Relaxed structures from a DFT study of the As vacancy at the Ga core of the 90° Shockley partial in GaAs (F-43m)

They can include metastable forms and reference structures, such as a clean host or a free molecule. Learned potentials proposed many of the starting structures, and made any amorphous part.

The defect in the dipole's cell (As287Ga288, charge +3), relaxed in r2SCAN:
575
Lattice="19.6274 -19.6999 0.0151 21.968 19.6999 -0.0305 0 0 16.0337" pbc="T T T"
As 15.684 -13.538 0.013
As 22.624 -13.525 0.008
Ga 18.002 -12.71 0.013
Ga 24.898 -12.655 0.007
As 10.983 -10.271 0.022
As 17.971 -10.25 0.012
As 24.879 -10.218 0.006
Ga 13.315 -9.437 0.007
Ga 20.289 -9.429 0.008
Ga 27.184 -9.425 -0.001
As 20.325 -6.972 0.009
As 27.206 -6.981 0.005
Ga 29.511 -6.192 0.021
Ga 8.64 -6.12 0.016
Ga 15.708 -6.149 0.01
Ga 22.642 -6.145 0.006
As 15.824 -3.689 0.01
As 22.76 -3.687 0.003
As 29.568 -3.738 0.013
As 8.577 -3.594 0.01
Ga 3.828 -2.871 0.005
Ga 18.185 -2.868 0.009
Ga 25.081 -2.861 -0.004
As 3.468 -0.419 0.016
As 18.46 -0.42 0.031
Ga 20.806 0.425 0.002
As 35.452 2.82 0.003
As 21.119 2.87 0.001
Ga 16.574 3.701 -0.002
Ga 23.46 3.708 -0.004
Ga 37.762 3.705 -0.012
As 16.675 6.147 0.004
As 30.6 6.094 0.031
As 23.578 6.164 -0.001
Ga 32.939 6.937 0
Ga 18.98 6.969 -0.003
Ga 25.913 6.977 0.002
As 12.144 9.434 -0.012
As 19.016 9.42 0.003
As 25.959 9.445 -0.002
Ga 14.442 10.219 0.026
Ga 21.317 10.254 -0.007
Ga 28.289 10.263 0.01
As 21.289 12.712 -0.011
As 28.278 12.747 -0.007
Ga 16.701 13.467 -0.009
Ga 23.592 13.537 -0.016
As 23.493 15.995 -0.026
Ga 18.864 16.798 -0.022
Ga 13.552 0.539 0.146
Ga 8.435 0.567 0.134
Ga 30.584 3.608 0.085
As 14.415 12.654 0.069
Ga 31.881 -3.015 0.216
As 32.441 -0.626 0.725
Ga 11.006 0.585 0.914
As 34.736 -0.621 1.738
As 28.788 -0.476 1.947
Ga 24.307 0.426 1.934
As 10.949 2.929 1.857
Ga 13.193 3.815 1.949
As 16.991 -16.82 2.011
Ga 19.29 -15.981 2.013
As 19.172 -13.531 2.013
As 26.046 -13.479 2.001
Ga 14.472 -12.759 2.018
Ga 21.472 -12.704 2.01
As 14.47 -10.275 2.016
As 21.44 -10.252 2.01
As 28.312 -10.249 2.001
Ga 30.621 -9.496 2.003
Ga 9.814 -9.431 2.03
Ga 16.802 -9.441 2.018
Ga 23.739 -9.419 2.012
As 30.612 -7.073 2.01
As 16.844 -6.97 2.024
As 23.77 -6.971 2.008
As 9.831 -6.931 2.024
Ga 19.181 -6.152 2.015
Ga 26.077 -6.168 2.005
Ga 12.186 -6.143 2.003
As 5.04 -3.684 2.016
As 19.299 -3.693 2.021
As 26.167 -3.714 2
As 12.274 -3.635 2.016
Ga 35.116 -3.039 2.008
Ga 21.638 -2.857 2.004
Ga 28.473 -2.932 2.014
Ga 14.686 -2.816 1.996
As 7.011 -0.372 1.954
As 14.924 -0.371 2.006
As 21.942 -0.41 1.986
Ga 4.6 0.444 1.991
Ga 17.311 0.417 2.017
Ga 39.295 0.43 1.966
As 4.244 2.889 1.997
As 17.66 2.857 2.003
As 24.621 2.871 1.988
Ga 34.157 3.561 2.008
Ga 19.985 3.691 2
Ga 27 3.663 1.997
Ga 6.484 3.793 1.95
As 20.108 6.145 2.002
As 27.081 6.132 2
As 34.103 6.062 1.996
As 13.257 6.23 1.994
Ga 29.431 6.925 2.04
Ga 8.707 7.025 1.961
Ga 15.566 6.981 2.007
Ga 22.424 6.98 2.001
As 15.582 9.416 2.024
As 22.47 9.438 2
As 29.459 9.415 2.015
Ga 17.874 10.237 2.007
Ga 24.787 10.261 2
As 17.842 12.685 2.006
As 24.768 12.724 1.992
Ga 20.127 13.521 1.994
Ga 27.084 13.551 2
As 20.023 15.976 1.981
Ga 22.303 16.816 1.975
As 21.996 19.276 1.97
Ga 32.899 -6.299 2.116
Ga 7.354 -2.828 2.068
As 31.708 2.766 2.137
As 32.862 -3.87 2.241
Ga 31.035 0.392 2.452
As 11.318 -0.293 3.591
As 38.093 -0.434 3.907
Ga 27.639 0.402 3.901
Ga 35.703 0.41 3.876
Ga 9.906 3.767 3.897
As 20.447 -16.822 4.016
Ga 22.726 -15.977 4.016
As 15.679 -13.549 4.017
As 22.618 -13.532 4.015
Ga 17.998 -12.719 4.015
Ga 24.9 -12.696 4.013
As 10.982 -10.283 4.03
As 17.973 -10.26 4.016
As 24.866 -10.258 4.013
Ga 27.163 -9.467 4.006
Ga 13.309 -9.431 4.02
Ga 20.289 -9.436 4.013
As 20.329 -6.98 4.012
As 27.163 -7.038 4.01
As 13.343 -6.942 4.024
Ga 29.473 -6.329 4.014
Ga 8.654 -6.077 4.031
Ga 15.69 -6.119 4.025
Ga 22.641 -6.147 4.009
As 29.464 -3.917 4.002
As 36.249 -3.771 4.03
As 22.757 -3.694 4.004
As 8.665 -3.569 4.028
As 15.772 -3.646 4.039
Ga 3.804 -2.885 4.011
Ga 18.152 -2.852 4.019
Ga 25.074 -2.874 3.999
Ga 11.065 -2.73 3.99
As 3.491 -0.423 3.991
As 18.417 -0.403 4.035
As 25.335 -0.422 3.971
Ga 1.151 0.427 3.987
Ga 13.801 0.447 4.013
Ga 20.802 0.422 4
Ga 7.585 0.637 4.03
As 28.142 2.824 4.024
As 14.229 2.888 3.959
As 21.121 2.867 3.998
As 35.421 2.851 3.995
As 7.595 3.028 3.999
Ga 16.554 3.686 4.005
Ga 23.465 3.696 3.992
Ga 37.757 3.693 3.977
As 16.666 6.139 4.012
As 9.846 6.203 3.957
As 23.581 6.156 3.998
Ga 32.939 6.922 4.01
Ga 12.134 7.018 3.998
Ga 18.974 6.96 4.006
Ga 25.915 6.972 4.001
As 12.129 9.442 4.009
As 19.012 9.412 4.007
As 25.961 9.442 4
Ga 14.443 10.193 4.037
Ga 21.312 10.247 4.004
Ga 28.291 10.267 4.012
As 21.283 12.704 3.998
As 28.293 12.752 4
Ga 16.697 13.479 4.017
Ga 23.584 13.527 3.994
As 23.476 15.985 3.982
Ga 18.865 16.814 3.977
Ga 30.567 3.599 4.133
As 30.593 6.086 4.073
As 14.429 12.621 4.078
Ga 31.674 -3.043 4.245
As 31.154 -0.64 4.773
Ga 10.823 0.63 5.749
As 28.847 -0.622 5.761
As 34.793 -0.483 5.928
Ga 39.261 0.418 5.921
As 21.994 19.281 5.948
As 16.966 -16.828 6.014
Ga 19.272 -15.992 6.016
As 19.161 -13.539 6.022
As 26.047 -13.486 6.024
Ga 14.511 -12.721 6.025
Ga 21.462 -12.712 6.02
As 14.491 -10.254 6.019
As 21.431 -10.26 6.02
As 28.316 -10.258 6.005
Ga 30.617 -9.476 6.031
Ga 9.814 -9.429 6.034
Ga 16.818 -9.43 6.018
Ga 23.729 -9.428 6.013
As 16.857 -6.967 6.014
As 23.756 -6.983 6.015
As 30.611 -7.05 6.04
As 9.824 -6.934 6.032
Ga 19.19 -6.15 6.014
Ga 26.062 -6.196 6.014
Ga 12.162 -6.082 6.018
As 26.128 -3.752 6.013
As 5.009 -3.709 6.015
As 19.311 -3.694 6.006
As 12.211 -3.582 6.008
Ga 28.429 -3.026 5.987
Ga 7.325 -2.886 6.007
Ga 21.646 -2.859 6.006
Ga 35.092 -2.947 6.018
As 21.942 -0.412 5.993
Ga 4.533 0.438 6.01
Ga 17.253 0.431 6.041
Ga 24.275 0.438 5.985
As 4.24 2.888 6.007
As 17.667 2.867 6.01
As 24.601 2.879 6.004
As 10.962 3.015 5.968
Ga 19.996 3.69 6.002
Ga 26.964 3.689 5.999
Ga 34.238 3.678 6.039
Ga 6.484 3.784 6.043
Ga 13.28 3.785 5.995
As 20.114 6.147 6.008
As 27.068 6.149 6.013
As 34.156 6.14 6.013
As 13.263 6.211 6.001
Ga 8.713 7.007 5.974
Ga 15.571 6.982 6.021
Ga 22.429 6.973 6.004
Ga 29.414 6.952 6.05
As 15.583 9.416 6.041
As 22.469 9.432 6.006
As 29.452 9.43 6.024
Ga 17.88 10.228 6.012
Ga 24.785 10.247 6.005
As 17.851 12.671 6.01
As 24.757 12.71 5.999
Ga 20.129 13.529 6
Ga 27.071 13.527 6
As 20.022 15.986 5.987
Ga 22.303 16.822 5.984
Ga 32.908 -6.289 6.093
Ga 14.617 -2.78 6.053
As 6.893 -0.423 6.062
As 14.815 -0.318 6.131
As 32.878 -3.856 6.173
As 31.909 2.816 6.152
Ga 32.561 0.437 6.459
As 10.196 -0.455 7.809
As 25.48 -0.416 7.932
Ga 27.882 0.416 7.895
Ga 35.95 0.386 7.884
As 20.435 -16.824 8.018
Ga 22.713 -15.981 8.024
As 15.685 -13.541 8.032
As 22.622 -13.529 8.021
Ga 18.002 -12.712 8.031
Ga 24.895 -12.657 8.015
As 10.981 -10.271 8.041
As 17.972 -10.251 8.027
As 24.879 -10.221 8.015
Ga 13.312 -9.434 8.019
Ga 20.289 -9.429 8.025
Ga 27.186 -9.43 8.008
As 13.355 -6.955 7.996
As 20.325 -6.97 8.023
As 27.206 -6.985 8.018
Ga 8.594 -6.158 8.037
Ga 29.511 -6.195 8.036
Ga 15.702 -6.143 8.014
Ga 22.641 -6.142 8.02
As 36.246 -3.791 8.006
As 8.515 -3.693 8.035
As 15.821 -3.681 8
As 22.759 -3.683 8.015
As 29.568 -3.739 8.03
Ga 3.819 -2.878 8.028
Ga 10.844 -2.873 7.951
Ga 18.185 -2.862 8.01
Ga 25.079 -2.857 8.009
As 3.493 -0.419 8.04
As 18.492 -0.417 7.982
As 38.257 -0.436 7.969
Ga 1.132 0.422 8.005
Ga 20.826 0.427 7.983
As 35.453 2.819 8.022
As 7.631 2.933 8.02
As 21.124 2.872 8.009
As 28.175 2.853 7.982
As 14.364 3.021 8.025
Ga 23.461 3.706 8.008
Ga 37.764 3.702 8.007
Ga 9.872 3.817 8.01
Ga 16.652 3.769 8.026
As 30.598 6.093 8.048
As 9.85 6.235 7.984
As 16.714 6.198 8.026
As 23.575 6.16 8.014
Ga 32.937 6.938 8.018
Ga 12.15 7.011 8.01
Ga 19.011 7 8.017
Ga 25.907 6.966 8.018
As 12.141 9.432 8.01
As 19.03 9.443 8.02
As 25.945 9.428 8.016
Ga 14.441 10.218 8.047
Ga 28.27 10.238 8.028
Ga 21.327 10.266 8.012
As 21.291 12.721 8.007
As 28.247 12.707 8.013
Ga 16.702 13.469 8.009
Ga 23.592 13.539 8.004
As 23.486 15.996 7.993
Ga 18.869 16.8 7.998
Ga 7.93 0.492 8.075
Ga 30.582 3.608 8.101
As 14.416 12.653 8.088
Ga 31.882 -3.016 8.233
Ga 13.916 0.64 8.271
As 32.44 -0.627 8.744
Ga 11.712 0.619 9.362
As 34.736 -0.62 9.757
As 12.261 -3.604 9.902
Ga 24.305 0.428 9.946
As 16.996 -16.821 10.03
Ga 19.296 -15.984 10.033
As 19.176 -13.533 10.03
As 26.037 -13.47 10.006
Ga 14.472 -12.756 10.035
Ga 21.475 -12.706 10.029
As 14.47 -10.271 10.029
As 21.441 -10.253 10.025
As 28.31 -10.24 10.014
Ga 30.62 -9.491 10.023
Ga 9.816 -9.419 10.048
Ga 16.803 -9.437 10.031
Ga 23.738 -9.418 10.023
As 30.612 -7.069 10.028
As 16.842 -6.966 10.03
As 23.768 -6.969 10.022
As 9.834 -6.922 10.034
Ga 26.074 -6.163 10.016
Ga 12.183 -6.09 9.972
Ga 19.179 -6.148 10.027
As 5.029 -3.683 10.043
As 19.301 -3.687 10.026
As 26.163 -3.709 10.014
Ga 35.117 -3.038 10.026
Ga 21.639 -2.851 10.016
Ga 28.47 -2.93 10.028
Ga 14.704 -2.815 9.996
As 28.78 -0.474 9.963
As 15.23 -0.402 10.045
As 21.941 -0.403 9.992
Ga 17.517 0.421 10.035
Ga 39.319 0.43 9.989
As 4.225 2.88 10.009
As 10.971 2.926 9.97
As 17.717 2.875 10.025
As 24.621 2.873 10.004
Ga 34.157 3.563 10.026
Ga 20.021 3.706 10.022
Ga 26.999 3.664 10.014
Ga 6.451 3.803 9.984
Ga 13.215 3.841 10.003
As 27.081 6.133 10.018
As 34.102 6.063 10.013
As 20.129 6.158 10.021
As 13.277 6.253 10.027
Ga 8.697 7.036 9.976
Ga 15.585 6.999 10.031
Ga 22.438 6.988 10.02
As 15.59 9.43 10.046
As 22.476 9.445 10.019
As 29.461 9.417 10.032
Ga 17.883 10.249 10.027
Ga 24.79 10.265 10.018
As 17.848 12.695 10.025
As 24.767 12.727 10.013
Ga 20.134 13.529 10.015
Ga 27.081 13.552 10.017
As 20.031 15.984 10.002
Ga 22.312 16.823 10.001
As 22.033 19.284 10.004
Ga 32.9 -6.297 10.135
Ga 7.339 -2.821 10.058
As 6.984 -0.361 10.138
Ga 4.618 0.436 10.05
Ga 29.432 6.927 10.059
As 31.706 2.767 10.155
As 32.863 -3.868 10.259
Ga 31.029 0.393 10.467
As 11.875 -0.441 11.617
Ga 11.137 -2.796 11.925
As 38.1 -0.431 11.922
Ga 27.631 0.403 11.92
Ga 35.708 0.413 11.891
As 20.451 -16.823 12.039
Ga 22.731 -15.984 12.042
As 15.681 -13.545 12.034
As 22.621 -13.536 12.034
Ga 18.001 -12.716 12.031
Ga 24.898 -12.691 12.028
As 10.984 -10.278 12.045
As 17.973 -10.256 12.031
As 24.863 -10.252 12.026
Ga 27.156 -9.452 12.016
Ga 13.308 -9.417 12.029
Ga 20.29 -9.433 12.029
As 20.325 -6.976 12.028
As 27.159 -7.026 12.023
As 13.341 -6.923 12.002
Ga 29.471 -6.323 12.03
Ga 15.695 -6.123 12.038
Ga 22.639 -6.144 12.025
Ga 8.673 -6.036 12.034
As 29.462 -3.912 12.018
As 36.252 -3.767 12.049
As 15.794 -3.655 12.039
As 22.752 -3.69 12.02
As 8.692 -3.514 12.029
Ga 3.82 -2.863 12.044
Ga 25.07 -2.872 12.016
Ga 18.174 -2.848 12.033
As 25.324 -0.419 11.991
Ga 1.195 0.429 12.036
Ga 14.136 0.417 12.048
Ga 20.858 0.426 12.041
As 28.139 2.825 12.042
As 14.287 2.883 11.98
As 21.141 2.874 12.025
As 35.424 2.853 12.012
As 7.533 3.062 12.009
Ga 16.587 3.7 12.02
Ga 23.478 3.704 12.016
Ga 37.762 3.696 11.994
Ga 9.826 3.855 11.981
As 16.686 6.148 12.03
As 23.591 6.164 12.02
As 9.851 6.27 11.976
Ga 32.939 6.926 12.027
Ga 12.148 7.042 12.024
Ga 18.989 6.97 12.024
Ga 25.923 6.982 12.02
As 19.021 9.42 12.025
As 12.135 9.461 12.03
As 25.971 9.453 12.019
Ga 21.32 10.256 12.023
Ga 28.301 10.285 12.027
As 21.291 12.713 12.019
As 28.311 12.775 12.014
Ga 16.701 13.484 12.037
Ga 23.593 13.539 12.016
As 23.491 15.997 12.007
Ga 18.868 16.817 11.997
As 3.552 -0.4 12.08
As 18.503 -0.405 12.093
As 30.593 6.088 12.091
Ga 14.449 10.204 12.058
As 14.433 12.63 12.098
Ga 7.939 0.66 12.17
Ga 30.565 3.601 12.15
Ga 31.673 -3.04 12.261
Ga 10.271 0.885 12.729
As 31.149 -0.638 12.788
As 28.843 -0.621 13.778
As 34.79 -0.482 13.939
Ga 39.26 0.422 13.937
As 16.969 -16.824 14.033
Ga 19.277 -15.989 14.036
As 19.163 -13.536 14.039
As 26.043 -13.459 14.047
Ga 14.511 -12.714 14.04
Ga 21.466 -12.711 14.037
As 21.431 -10.258 14.036
As 14.489 -10.243 14.032
As 28.31 -10.221 14.019
Ga 30.617 -9.463 14.049
Ga 9.819 -9.423 14.049
Ga 16.819 -9.428 14.036
Ga 23.73 -9.429 14.032
As 16.856 -6.966 14.033
As 23.755 -6.983 14.032
As 9.837 -6.918 14.038
Ga 26.061 -6.195 14.033
Ga 12.188 -6.115 14.026
Ga 19.19 -6.149 14.035
As 26.125 -3.751 14.03
As 5.063 -3.667 14.036
As 19.31 -3.693 14.033
As 12.278 -3.589 13.99
Ga 28.426 -3.025 14.004
Ga 21.648 -2.859 14.031
Ga 35.091 -2.944 14.034
Ga 7.368 -2.752 14.009
As 21.951 -0.411 14.048
Ga 24.281 0.438 14.022
As 4.245 2.886 14.037
As 10.914 2.901 13.978
As 17.675 2.864 14.033
As 24.606 2.881 14.029
Ga 13.21 3.723 13.981
Ga 20.002 3.693 14.026
Ga 26.967 3.693 14.021
Ga 6.472 3.815 14.046
As 20.118 6.149 14.029
As 34.158 6.142 14.028
As 13.252 6.167 14.007
As 27.072 6.155 14.032
Ga 15.555 6.96 14.034
Ga 22.435 6.98 14.024
Ga 8.698 7.055 13.983
As 22.478 9.44 14.025
As 29.458 9.44 14.039
Ga 17.875 10.22 14.029
Ga 24.796 10.265 14.023
As 17.85 12.665 14.028
As 24.78 12.731 14.017
Ga 20.128 13.527 14.019
Ga 27.097 13.566 14.012
As 20.022 15.985 14.005
Ga 22.304 16.823 14.004
As 21.99 19.282 13.967
As 30.611 -7.039 14.056
Ga 32.909 -6.282 14.11
Ga 14.693 -2.786 14.065
Ga 4.66 0.445 14.113
Ga 17.313 0.426 14.094
Ga 34.239 3.679 14.054
Ga 29.418 6.958 14.068
As 15.578 9.401 14.057
As 32.877 -3.851 14.189
As 7.045 -0.314 14.223
As 14.902 -0.341 14.21
As 31.91 2.818 14.168
Ga 32.558 0.438 14.473
Ga 27.889 0.415 15.915
Ga 35.944 0.386 15.896
As 20.44 -16.818 16.042
Ga 22.722 -15.977 16.041
As 13.357 -6.954 16.029
As 36.242 -3.793 16.021
Ga 11 -3.233 16.027
As 25.49 -0.42 15.959
As 38.246 -0.438 15.977
Ga 1.115 0.427 16.024
As 7.615 2.931 16.019
As 14.265 2.912 16.013
As 28.178 2.853 16
Ga 9.813 3.88 15.971
As 9.85 6.282 15.973
Ga 12.157 7.014 16.006
